Relaxed structures from a DFT study of gaseous PH(OMe); name: hydrido(methoxo)phosphorus

They can include metastable forms and fragments. An ion may have rearranged or come apart. Learned potentials proposed many of the starting structures.

The neutral form of PH(OMe) (1 C, 4 H, 1 O and 1 P atoms, doublet), relaxed in ωB97X-D3(BJ):
7
pbc="F F F"
P -0.687 -1.447 -0.646
H 0.125 -2.196 -1.539
C 0.089 0.774 0.479
O 0.445 -0.285 -0.407
H -0.099 0.39 1.487
H 0.93 1.466 0.506
H -0.802 1.299 0.121

The cation of PH(OMe) (1 C, 4 H, 1 O and 1 P atoms, charge +1, singlet), relaxed in ωB97X-D3(BJ):
7
pbc="F F F"
P -0.193 -1.695 -0.36
H 0.106 -2.085 -1.697
C 0.006 0.821 0.494
O 0.12 -0.204 -0.564
H -0.32 0.357 1.425
H 0.997 1.261 0.58
H -0.715 1.545 0.122

The anion of PH(OMe) (1 C, 4 H, 1 O and 1 P atoms, charge -1, singlet), relaxed in ωB97X-D3(BJ):
7
pbc="F F F"
P 0.008 -1.017 -1.6
H 0.43 -2.045 -0.68
C -0.114 0.621 0.492
O 0.594 0.327 -0.674
H 0.007 -0.171 1.251
H 0.267 1.565 0.913
H -1.193 0.719 0.297
